Relaxed structures from a DFT study of an interstitial O2 molecule in amorphous In-Ga-Zn oxide (In:Ga:Zn = 2:1:3)

They can include metastable forms and reference structures, such as a clean host or a free molecule. Learned potentials proposed many of the starting structures, and made any amorphous part.

A periodic cell (Ga12In24O92Zn36, net moment 2 μB), relaxed in r2SCAN:
164
Lattice="12.5641 0 0 0 12.5641 0 0 0 12.5641" pbc="T T T"
In 9.715 1.583 0.092
O 8.542 10.275 0.123
Zn 5.533 7.135 0.167
O 0.894 6.952 0.447
Zn 4.001 9.805 0.368
O 3.654 4.802 0.481
O 10.299 5.647 0.543
In 0.289 8.927 0.729
Ga 0.793 2.188 0.833
O 5.84 2.346 0.831
O 6.556 5.58 0.759
O 3.903 11.913 0.768
Zn 2.667 6.383 0.86
O 3.91 7.931 0.943
O 0.628 0.346 0.955
O 11.466 2.543 1.113
O 8.662 3.175 1.172
Zn 1.949 11.584 1.199
O 7.001 8.196 1.296
Ga 11.554 12.315 1.505
In 5.243 4.259 1.731
O 11.612 10.448 1.655
O 9.762 0.26 1.83
O 3.549 2.357 1.8
O 6.853 11.771 1.81
Zn 8.757 11.183 1.883
Zn 6.406 9.853 1.958
Zn 6.596 1.171 2.112
Ga 10.489 6.141 2.298
O 11.293 7.843 2.309
O 3.252 1.422 2.53
O 1.528 8.806 2.675
O 4.653 9.95 2.733
Zn 4.247 11.928 2.719
O 1.084 2.759 2.781
Zn 11.748 3.377 2.866
O 2.404 6.097 2.864
In 7.142 6.717 2.85
Ga 8.451 3.596 2.997
O 8.904 5.626 2.988
O 5.115 6.352 3.049
O 11.904 5.297 3.119
In 3.704 7.899 3.076
Ga 10.852 9.467 3.08
O 2.271 11.716 3.138
In 0.575 6.976 3.165
O 6.723 4.224 3.286
O 9.095 9.9 3.313
O 7.877 1.731 3.446
O 11.847 0.306 3.459
Zn 2.213 4.263 3.46
Zn 9.928 1.196 3.58
O 5.337 0.606 3.793
O 4.087 3.681 3.766
O 10.107 3.147 3.928
In 1.18 0.821 4.126
In 1.557 10.067 4.349
Zn 5.395 4.978 4.513
O 11.861 10.029 4.528
Ga 4.546 2.094 4.632
In 7.342 0.082 4.654
O 7.073 7.882 4.696
Zn 4.909 10.189 4.675
O 6.793 10.616 4.798
Ga 8.314 9.263 4.944
O 3.364 8.915 4.958
O 9.415 12.544 5.015
O 9.846 7.947 5.055
Zn 11.231 11.826 5.096
O 0.287 7.47 5.186
O 2.875 1.562 5.33
O 1.583 4.919 5.385
O 1.277 11.665 5.619
O 7.852 5.366 5.75
O 0.034 2.298 5.821
Zn 10.867 3.286 5.806
O 5.819 2.562 5.882
Zn 11.466 8.653 5.92
Ga 0.103 5.86 5.997
Ga 9.358 6.418 5.953
O 4.935 5.88 6.054
Zn 1.769 3.052 6.157
O 10.89 5.329 6.291
In 7.633 3.482 6.426
O 4.44 11.104 6.402
Zn 3.147 5.623 6.502
Zn 3.001 12.503 6.631
In 6.52 7.018 6.667
O 8.509 10.023 6.684
O 7.351 0.154 6.766
O 9.436 2.581 6.901
Zn 9.41 0.509 7.035
O 11.308 12.382 6.988
In 6.573 10.771 7.094
In 3.697 9.223 7.18
O 1.616 9.339 7.332
O 8.539 7.325 7.424
Zn 6.103 1.344 7.483
O 2.857 3.931 7.509
Zn 12.402 1.401 7.583
O 5.744 8.812 7.574
In 0.309 11.055 7.567
O 11.443 9.381 7.672
O 0.427 6.269 7.816
O 1.564 0.246 7.903
O 3.172 7.125 7.905
O 4.362 0.821 8.029
Ga 1.419 7.75 8.24
O 7.014 2.848 8.361
In 9.391 9.246 8.389
O 12.151 3.736 8.588
O 6.244 6.012 8.723
In 3.888 2.63 8.804
Zn 1.39 4.376 8.814
In 11.119 5.579 8.796
O 9.146 4.867 8.959
O 9.287 0.789 9.063
O 6.413 11.314 9.204
In 9.058 2.816 9.329
O 3.807 10.028 9.268
In 8.162 6.697 9.445
O 10.381 7.559 9.432
Zn 6.442 4.264 9.549
Zn 4.554 12.034 9.465
O 12.204 1.145 9.557
In 4.196 6.197 9.572
O 0.162 10.839 9.724
Zn 1.51 0.727 9.787
O 2.101 2.628 9.812
Zn 11.816 9.031 9.804
O 7.75 8.737 9.945
In 5.729 9.287 9.95
O 9.707 10.795 9.858
Zn 8.118 12.056 9.863
O 1.134 8.217 10.001
Zn 11.005 12.317 9.998
O 4.57 4.117 10.082
O 2.256 5.506 10.236
Zn 12.146 2.866 10.371
In 2.031 10.212 10.413
O 2.875 12.199 10.619
O 11.756 5.663 10.814
O 5.035 1.23 10.857
O 5.01 7.523 10.887
O 7.445 3.463 11.025
O 10.261 2.985 11.133
Zn 0.871 6.56 11.122
In 2.742 3.785 11.498
O 8.502 6.696 11.524
Zn 10.521 7.045 11.546
O 7.772 0.611 11.706
Ga 6.501 2.002 11.705
O 11.33 8.852 11.786
Zn 10.246 10.51 11.824
O 5.648 10.154 11.92
Ga 3.706 0.593 12.001
O 0.642 3.535 12.034
Zn 7.95 8.538 12.068
O 10.841 12.38 12.062
Zn 6.943 11.501 12.348
Zn 11.451 4.3 12.384
O 2.534 1.902 12.466
In 8.32 4.826 12.509
O 1.949 10.033 12.517

A periodic cell (Ga12In24O92Zn36, net moment 2 μB), relaxed in HSE06:
164
Lattice="12.5641 0 0 0 12.5641 0 0 0 12.5641" pbc="T T T"
In 9.725 1.586 0.093
O 8.546 10.268 0.126
Zn 5.525 7.146 0.177
Zn 3.988 9.803 0.349
O 0.91 6.972 0.445
O 3.651 4.788 0.49
O 10.286 5.64 0.536
O 6.555 5.582 0.739
In 0.292 8.93 0.721
Ga 0.787 2.183 0.825
O 5.844 2.348 0.84
O 3.893 11.913 0.766
Zn 2.673 6.381 0.88
O 0.615 0.344 0.951
O 3.906 7.938 0.959
O 11.467 2.54 1.105
O 8.666 3.179 1.159
Zn 1.944 11.592 1.192
O 7.003 8.19 1.303
Ga 11.553 12.314 1.513
In 5.269 4.264 1.704
O 11.616 10.446 1.652
O 9.769 0.26 1.824
O 3.536 2.38 1.815
O 6.858 11.759 1.814
Zn 8.764 11.179 1.885
Zn 6.4 9.844 1.964
Zn 6.592 1.162 2.12
Ga 10.486 6.139 2.284
O 11.289 7.84 2.312
O 3.252 1.438 2.491
O 1.514 8.81 2.678
Zn 4.25 11.904 2.717
O 1.088 2.751 2.78
O 4.661 9.941 2.76
Zn 11.752 3.381 2.853
O 2.395 6.115 2.88
In 7.145 6.726 2.857
Ga 8.447 3.595 2.982
O 8.895 5.634 2.962
O 5.122 6.374 3.043
O 11.911 5.303 3.083
In 3.7 7.905 3.081
Ga 10.857 9.465 3.075
O 2.269 11.732 3.136
In 0.566 6.984 3.168
O 6.721 4.231 3.265
O 9.105 9.9 3.322
O 11.849 0.305 3.462
O 7.869 1.728 3.451
Zn 2.212 4.272 3.465
Zn 9.914 1.196 3.576
O 5.326 0.607 3.79
O 4.085 3.671 3.77
O 10.103 3.149 3.909
In 1.172 0.812 4.135
In 1.563 10.079 4.332
Zn 5.378 4.989 4.489
O 11.866 10.025 4.519
Ga 4.554 2.096 4.641
In 7.335 0.087 4.666
O 7.078 7.882 4.699
Zn 4.927 10.16 4.699
O 6.803 10.623 4.813
O 3.354 8.917 4.956
Ga 8.32 9.259 4.953
O 9.404 12.549 5.013
O 9.838 7.946 5.077
Zn 11.218 11.818 5.088
O 0.278 7.457 5.18
O 2.874 1.56 5.319
O 1.582 4.923 5.395
O 1.276 11.654 5.609
O 0.028 2.299 5.83
Zn 10.855 3.296 5.797
O 7.86 5.361 5.755
O 5.841 2.554 5.874
Zn 11.47 8.654 5.912
Ga 0.107 5.863 6.012
Ga 9.357 6.417 5.968
Zn 1.766 3.055 6.145
O 4.952 5.867 6.057
O 10.894 5.334 6.284
In 7.631 3.493 6.434
O 4.442 11.095 6.417
Zn 3.165 5.617 6.519
Zn 3.006 12.502 6.625
In 6.52 7.016 6.669
O 8.497 10.004 6.7
O 7.34 0.14 6.766
O 9.423 2.587 6.884
Zn 9.41 0.521 7.029
O 11.307 12.355 6.981
In 6.576 10.762 7.1
In 3.697 9.228 7.193
O 1.629 9.335 7.347
O 8.526 7.314 7.431
Zn 6.115 1.35 7.485
O 2.845 3.925 7.511
Zn 12.407 1.361 7.562
O 5.734 8.809 7.554
In 0.311 11.039 7.562
O 11.442 9.379 7.669
O 0.42 6.287 7.821
O 1.568 0.221 7.892
O 3.18 7.116 7.924
O 4.372 0.846 8.043
Ga 1.432 7.747 8.249
O 7.023 2.86 8.357
In 9.396 9.241 8.391
O 12.157 3.772 8.607
O 6.247 6.013 8.742
In 3.868 2.64 8.802
Zn 1.398 4.389 8.83
In 11.123 5.587 8.818
O 9.159 4.87 8.979
O 9.278 0.809 9.057
O 6.415 11.306 9.201
In 9.05 2.826 9.339
O 3.812 10.017 9.281
In 8.161 6.697 9.445
O 10.377 7.564 9.423
O 12.209 1.142 9.534
Zn 4.567 12.045 9.473
Zn 6.433 4.257 9.556
In 4.203 6.197 9.589
O 0.18 10.837 9.71
Zn 1.514 0.723 9.769
O 2.103 2.628 9.817
Zn 11.823 9.036 9.804
O 9.709 10.794 9.845
O 7.74 8.732 9.938
Zn 8.124 12.063 9.857
O 1.14 8.223 10
In 5.729 9.287 9.957
Zn 10.997 12.332 9.997
O 4.561 4.113 10.069
O 2.272 5.505 10.257
Zn 12.145 2.856 10.357
In 2.034 10.215 10.404
O 2.877 12.195 10.613
O 11.76 5.683 10.821
O 5.045 1.211 10.884
O 5.009 7.527 10.888
O 7.441 3.461 11.035
O 10.262 2.97 11.125
Zn 0.879 6.569 11.124
In 2.731 3.776 11.509
O 8.503 6.694 11.515
Zn 10.518 7.05 11.544
O 7.773 0.607 11.71
Ga 6.506 1.996 11.72
O 11.335 8.857 11.787
Zn 10.241 10.515 11.816
O 5.65 10.144 11.922
Ga 3.691 0.593 11.997
O 0.636 3.529 12.029
Zn 7.944 8.537 12.067
O 10.83 12.387 12.054
Zn 11.444 4.299 12.369
Zn 6.947 11.494 12.361
O 2.525 1.898 12.463
In 8.315 4.833 12.508
O 1.941 10.037 12.503

A periodic cell (Ga12In24O92Zn36, charge -1, net moment 1 μB), relaxed in r2SCAN:
164
Lattice="12.5641 0 0 0 12.5641 0 0 0 12.5641" pbc="T T T"
In 9.735 1.549 0.148
O 8.618 10.152 0.136
O 2.787 2.036 0.188
O 0.822 6.876 0.273
O 3.755 4.956 0.415
Zn 4.191 9.696 0.428
O 10.316 5.651 0.461
O 3.975 11.846 0.608
O 5.723 2.116 0.719
O 6.509 5.536 0.693
In 0.286 8.814 0.736
Ga 0.909 2.159 0.831
O 0.67 0.314 0.863
Zn 2.516 6.36 0.86
O 3.891 7.831 0.895
Zn 1.982 11.531 1.001
O 8.558 3.123 1.126
O 11.544 2.52 1.17
In 5.271 4.008 1.518
Ga 11.6 12.249 1.453
O 7.144 8.27 1.717
O 11.701 10.381 1.689
O 9.803 0.21 1.834
Zn 8.855 11.09 1.837
O 6.94 11.677 1.816
Zn 6.631 1.043 1.994
Ga 10.526 6.096 2.236
O 11.374 7.779 2.379
Zn 6.576 9.851 2.549
Zn 4.249 11.888 2.52
O 1.291 2.632 2.667
O 1.497 8.691 2.738
O 4.599 9.918 2.657
O 8.904 5.574 2.813
O 2.347 6.048 2.804
Ga 8.39 3.573 2.948
In 7.091 6.579 2.883
Zn 11.796 3.283 2.957
O 11.933 5.209 3.018
In 3.638 7.912 3.013
O 2.308 11.73 2.964
O 6.674 4.265 3.141
Ga 10.964 9.421 3.146
O 4.113 3.472 3.344
O 5.062 6.474 3.295
O 11.886 0.196 3.421
O 7.817 1.663 3.353
Zn 2.252 4.196 3.36
In 0.567 6.867 3.437
O 9.239 9.954 3.389
Zn 9.922 1.18 3.546
O 5.269 0.505 3.603
O 9.988 3.128 3.829
In 1.273 0.779 3.921
Zn 5.197 4.851 4.304
In 1.582 10.121 4.275
Ga 4.547 1.994 4.393
O 6.779 10.52 4.533
In 7.358 0.022 4.567
O 11.965 9.952 4.621
Zn 4.809 10.276 4.63
O 7.232 7.76 4.75
O 12.532 2.504 4.848
O 3.331 8.948 4.927
Ga 8.431 9.178 4.924
O 9.426 0.027 5.031
O 9.984 7.933 5.057
Zn 11.248 11.845 5.12
O 2.903 1.571 5.195
O 1.98 4.856 5.3
O 8.297 5.02 5.525
O 0.324 7.06 5.466
O 1.355 11.729 5.534
O 5.783 2.433 5.641
O 11.627 2.303 5.804
Zn 9.949 3.602 5.764
Ga 9.433 6.409 5.921
Zn 11.662 8.475 5.992
O 5.404 5.404 6.099
Zn 2.262 3.051 6.254
Ga 0.3 5.318 6.276
O 10.902 5.29 6.446
Zn 3.461 5.578 6.434
O 4.442 11.126 6.356
Zn 2.965 0.007 6.618
In 7.038 3.821 6.615
In 6.54 7.083 6.641
O 8.449 9.982 6.614
O 7.269 0.039 6.666
Zn 9.317 0.611 7.015
O 8.83 2.628 7.006
O 11.287 12.476 7.01
In 3.613 9.27 7.129
In 6.537 10.707 7.112
Zn 5.974 1.243 7.23
O 0.679 3.564 7.19
O 8.535 7.222 7.348
O 1.535 9.318 7.25
O 5.642 8.791 7.448
In 0.279 11.142 7.54
Zn 12.27 1.704 7.744
O 3.368 4.041 7.654
O 3.198 7.099 7.726
O 11.431 9.395 7.652
O 1.452 0.38 7.798
O 4.272 0.788 7.984
O 0.443 6.116 8.007
Ga 1.404 7.67 8.115
In 9.401 9.258 8.321
O 6.327 2.866 8.354
O 6.239 5.996 8.638
O 11.234 3.371 8.744
Zn 1.613 4.244 8.749
In 10.983 5.481 8.759
In 4.248 2.632 8.992
O 9.241 0.776 9.054
O 8.882 4.893 9.141
O 3.785 10.033 9.232
O 6.369 11.294 9.197
In 9.244 2.826 9.281
In 4.171 6.072 9.416
O 10.338 7.523 9.393
Zn 4.515 12.031 9.413
In 8.112 6.798 9.466
O 7.688 8.808 9.578
Zn 1.602 0.768 9.686
O 12.284 1.119 9.712
Zn 6.58 4.339 9.659
Zn 11.849 8.996 9.728
O 0.185 10.825 9.679
O 2.296 2.613 9.81
O 9.725 10.793 9.82
O 1.17 8.194 9.883
In 5.698 9.243 9.931
Zn 8.103 12.019 9.86
Zn 11.043 12.291 10.009
O 2.261 5.443 10.189
O 4.701 4.209 10.355
In 2.028 10.184 10.42
Zn 12.063 2.85 10.463
O 2.862 12.218 10.642
O 5.031 1.236 10.748
O 11.72 5.568 10.739
O 4.91 7.452 10.742
Zn 0.826 6.521 10.941
O 7.491 3.353 11.03
O 10.212 2.986 11.293
In 2.799 3.8 11.52
Zn 10.508 7.027 11.475
Ga 6.545 1.889 11.624
O 8.413 6.813 11.578
O 7.743 0.461 11.707
O 11.379 8.807 11.723
Zn 10.244 10.417 11.745
O 5.838 9.873 11.948
Ga 3.727 0.678 11.992
O 0.692 3.468 12.004
O 10.835 12.298 12.085
Zn 11.508 4.269 12.446
Zn 6.991 11.33 12.402
In 8.353 4.812 12.46
Zn 5.169 6.694 12.499
Zn 7.757 8.429 12.48
O 1.968 9.913 12.503

A periodic cell (Ga12In24O92Zn36, charge -1, net moment 1 μB), relaxed in HSE06:
164
Lattice="12.5641 0 0 0 12.5641 0 0 0 12.5641" pbc="T T T"
In 9.748 1.549 0.148
O 8.611 10.141 0.134
O 2.777 2.041 0.172
O 0.835 6.897 0.267
O 3.747 4.944 0.42
Zn 4.149 9.703 0.421
O 10.304 5.641 0.459
O 3.941 11.88 0.627
O 5.74 2.132 0.729
O 6.507 5.531 0.688
In 0.288 8.818 0.725
Ga 0.907 2.165 0.835
O 0.654 0.324 0.855
Zn 2.517 6.361 0.879
O 3.884 7.837 0.917
Zn 1.97 11.547 0.993
O 8.571 3.12 1.119
O 11.543 2.523 1.164
In 5.272 4.013 1.511
Ga 11.602 12.249 1.462
O 7.136 8.258 1.72
O 11.7 10.377 1.682
O 9.81 0.211 1.826
Zn 8.861 11.088 1.838
O 6.952 11.668 1.823
Zn 6.615 1.031 2.004
Ga 10.521 6.091 2.229
O 11.367 7.772 2.38
Zn 6.559 9.847 2.546
Zn 4.224 11.883 2.532
O 1.286 2.622 2.676
O 1.486 8.687 2.743
O 4.59 9.919 2.676
O 8.894 5.58 2.798
O 2.337 6.055 2.817
Zn 11.783 3.289 2.946
Ga 8.383 3.569 2.934
In 7.092 6.583 2.902
O 11.931 5.213 3.005
In 3.63 7.913 3.024
O 2.285 11.724 2.963
O 6.675 4.269 3.127
Ga 10.97 9.415 3.141
O 4.122 3.475 3.34
O 5.068 6.496 3.307
O 11.893 0.198 3.418
O 7.805 1.649 3.361
Zn 2.258 4.194 3.369
In 0.558 6.867 3.435
O 9.244 9.936 3.386
Zn 9.9 1.177 3.542
O 5.26 0.503 3.604
O 9.972 3.127 3.82
In 1.273 0.768 3.917
Zn 5.204 4.859 4.296
In 1.579 10.12 4.268
Ga 4.544 1.995 4.385
O 6.784 10.512 4.53
In 7.362 0.001 4.563
O 11.969 9.942 4.611
Zn 4.819 10.252 4.65
O 7.246 7.75 4.758
O 12.487 2.484 4.853
O 3.315 8.95 4.928
Ga 8.438 9.171 4.93
O 9.421 0.018 5.025
O 9.981 7.93 5.077
Zn 11.251 11.841 5.112
O 2.896 1.571 5.18
O 1.996 4.86 5.308
O 8.297 5.019 5.54
O 0.313 7.043 5.454
O 1.348 11.72 5.522
O 5.763 2.454 5.638
O 11.615 2.325 5.8
Zn 9.922 3.623 5.754
Ga 9.431 6.41 5.939
Zn 11.667 8.473 5.991
O 5.418 5.414 6.096
Zn 2.282 3.062 6.257
Ga 0.309 5.318 6.29
O 4.44 11.117 6.365
O 10.901 5.297 6.462
Zn 3.476 5.578 6.46
Zn 2.97 0.005 6.61
O 7.248 0.03 6.646
In 7.031 3.819 6.608
In 6.541 7.087 6.647
O 8.439 9.969 6.622
Zn 9.317 0.616 7.004
O 8.821 2.635 7.004
O 11.303 12.476 6.995
In 3.612 9.273 7.136
In 6.538 10.701 7.117
Zn 5.968 1.252 7.215
O 0.691 3.575 7.188
O 1.544 9.311 7.267
O 8.522 7.214 7.352
O 5.634 8.793 7.403
In 0.279 11.14 7.539
Zn 12.293 1.701 7.744
O 3.388 4.028 7.655
O 11.425 9.4 7.652
O 1.459 0.361 7.789
O 3.211 7.096 7.754
O 4.277 0.795 7.994
O 0.446 6.13 8.009
Ga 1.424 7.667 8.134
O 6.322 2.876 8.34
In 9.398 9.257 8.323
Zn 1.641 4.246 8.742
O 6.244 6.001 8.654
O 11.245 3.38 8.75
In 10.99 5.48 8.763
O 9.243 0.792 9.044
In 4.255 2.634 8.998
O 8.897 4.893 9.154
O 3.792 10.019 9.235
O 6.379 11.29 9.182
In 9.267 2.835 9.266
In 4.19 6.082 9.443
O 10.333 7.522 9.38
Zn 4.528 12.029 9.416
In 8.117 6.795 9.459
O 7.674 8.795 9.553
Zn 1.619 0.768 9.669
O 12.298 1.11 9.701
Zn 6.579 4.329 9.658
Zn 11.855 9.001 9.723
O 0.205 10.822 9.667
O 2.309 2.616 9.81
O 9.722 10.792 9.811
O 1.174 8.201 9.889
Zn 8.107 12.037 9.86
In 5.706 9.252 9.953
Zn 11.039 12.3 10.009
O 2.278 5.446 10.193
O 4.695 4.209 10.35
In 2.036 10.188 10.409
Zn 12.069 2.829 10.464
O 2.872 12.214 10.637
O 11.727 5.573 10.733
O 5.034 1.246 10.762
O 4.93 7.458 10.755
Zn 0.838 6.52 10.941
O 7.487 3.362 11.044
O 10.219 2.961 11.284
In 2.796 3.801 11.517
Zn 10.522 7.016 11.46
Ga 6.551 1.893 11.635
O 8.428 6.793 11.568
O 7.736 0.457 11.705
O 11.375 8.808 11.723
Zn 10.236 10.422 11.737
O 5.741 9.967 11.914
Ga 3.721 0.685 11.986
O 0.691 3.467 12.002
O 10.825 12.3 12.081
Zn 11.495 4.26 12.433
Zn 6.977 11.32 12.414
In 8.342 4.807 12.469
Zn 5.164 6.708 12.521
Zn 7.873 8.374 12.543
O 1.959 9.923 12.489

A periodic cell (Ga12In24O92Zn36, charge -2), relaxed in r2SCAN:
164
Lattice="12.5641 0 0 0 12.5641 0 0 0 12.5641" pbc="T T T"
Zn 12.12 5.098 0.045
Zn 5.217 6.729 0.025
In 9.764 1.612 0.11
O 8.641 10.158 0.109
O 2.791 2.129 0.346
O 10.308 5.758 0.338
O 0.802 6.87 0.29
Zn 4.178 9.754 0.4
O 3.799 5.032 0.455
O 3.94 11.881 0.63
O 6.558 5.536 0.725
In 0.268 8.931 0.689
O 0.754 0.308 0.827
O 5.769 2.193 0.762
Ga 0.905 2.164 0.938
Zn 2.551 6.414 0.905
O 3.876 7.884 0.909
O 8.611 3.177 1.097
Zn 1.968 11.469 1.07
O 11.547 2.153 1.288
Ga 11.615 12.459 1.45
In 5.277 4.055 1.575
O 7.158 8.277 1.725
O 11.701 10.515 1.657
O 9.76 0.224 1.825
Zn 8.859 11.111 1.801
O 6.941 11.697 1.765
Zn 6.612 1.032 2.003
Ga 10.429 6.209 2.117
O 11.29 7.876 2.302
O 11.969 5.229 2.47
Zn 6.554 9.89 2.487
O 4.595 9.961 2.639
Zn 4.177 11.914 2.578
O 1.468 8.76 2.677
O 1.167 2.703 2.808
O 8.901 5.607 2.796
Zn 11.743 3.324 2.922
Ga 8.374 3.573 2.929
O 2.344 6.052 2.852
In 7.08 6.603 2.916
In 3.637 7.976 3.04
O 2.25 11.758 3.04
Ga 10.953 9.548 3.084
O 6.682 4.297 3.19
In 0.511 6.905 3.17
O 5.034 6.475 3.252
O 7.815 1.684 3.35
O 4.104 3.51 3.37
O 9.22 10.01 3.382
O 11.874 0.306 3.475
Zn 9.924 1.191 3.527
Zn 2.233 4.206 3.513
O 5.291 0.536 3.577
O 9.974 3.147 3.802
In 1.23 0.862 4.075
Zn 5.168 4.894 4.338
Ga 4.554 2.008 4.398
In 1.568 10.137 4.353
O 6.793 10.548 4.469
In 7.372 0.04 4.576
O 11.946 9.995 4.584
Zn 4.838 10.273 4.665
O 7.136 7.792 4.776
O 3.342 9.022 4.903
Ga 8.353 9.232 4.905
O 9.448 0.081 5.073
O 9.864 7.985 5.057
Zn 11.293 11.907 5.136
O 2.949 1.548 5.16
O 12.067 3.696 5.224
O 0.11 7.008 5.158
O 1.952 4.757 5.454
O 8.312 5.018 5.477
O 1.238 11.79 5.61
O 0.191 2.487 5.737
O 5.79 2.483 5.651
Zn 10.03 3.726 5.72
Zn 11.611 8.473 5.888
Ga 0.159 5.377 6.006
Ga 9.299 6.496 5.962
O 5.358 5.411 6.144
O 4.491 11.224 6.332
Zn 2.117 2.895 6.426
In 7.068 3.863 6.605
Zn 3.412 5.504 6.55
O 10.788 5.522 6.587
O 8.358 10.027 6.613
O 7.26 0.108 6.667
In 6.345 7.196 6.676
Zn 2.861 0.06 6.782
O 1.405 9.047 6.857
Zn 9.33 0.676 7
O 9.001 2.739 7.032
O 11.378 12.558 7.026
Zn 5.937 1.293 7.237
In 6.48 10.787 7.169
O 8.355 7.27 7.346
In 3.438 9.606 7.321
O 5.5 8.902 7.49
O 11.337 9.41 7.542
In 0.232 11.005 7.511
O 1.628 1.411 7.613
Zn 12.239 1.71 7.698
O 3.131 4.016 7.78
O 0.581 5.974 7.778
O 3.282 7.091 7.768
Ga 1.466 7.572 7.942
O 4.315 0.812 8.084
O 2.198 11.27 8.171
In 9.34 9.325 8.307
O 6.375 2.92 8.354
O 12.122 3.627 8.682
In 11.109 5.537 8.749
O 6.227 5.987 8.663
Zn 1.444 4.236 8.893
O 9.204 0.825 8.99
In 4.148 2.637 9.052
O 9.093 4.912 9.163
O 6.365 11.34 9.248
In 9.05 2.837 9.318
O 10.322 7.582 9.326
In 8.111 6.769 9.418
Zn 1.616 0.874 9.509
In 4.14 6.131 9.491
O 3.891 9.978 9.511
Zn 4.478 12.025 9.503
O 1.166 8.292 9.647
O 7.701 8.796 9.586
O 12.278 1.153 9.687
Zn 6.46 4.365 9.703
Zn 11.803 8.974 9.659
O 12.514 10.815 9.704
O 9.66 10.847 9.806
Zn 8.092 12.074 9.852
O 2.264 2.678 10.021
In 5.749 9.225 9.992
Zn 11.071 12.299 10.01
O 2.254 5.522 10.284
In 1.942 10.401 10.272
O 4.643 4.223 10.374
Zn 12.074 2.863 10.597
O 11.846 5.826 10.705
O 2.781 12.37 10.661
O 4.976 1.291 10.831
O 5.024 7.406 10.815
Zn 0.953 6.804 10.87
O 7.474 3.383 10.998
O 10.196 2.935 11.111
Zn 10.42 7.138 11.389
O 8.356 6.84 11.529
In 2.78 3.873 11.633
O 7.732 0.516 11.679
Ga 6.513 1.922 11.654
O 11.38 8.845 11.7
Zn 10.262 10.485 11.728
Ga 3.622 0.746 12.05
O 5.906 9.847 12.021
O 10.824 12.362 12.06
O 0.65 3.583 12.202
In 8.394 4.846 12.421
O 1.934 9.951 12.395
Zn 7.027 11.366 12.368
Zn 7.692 8.472 12.454
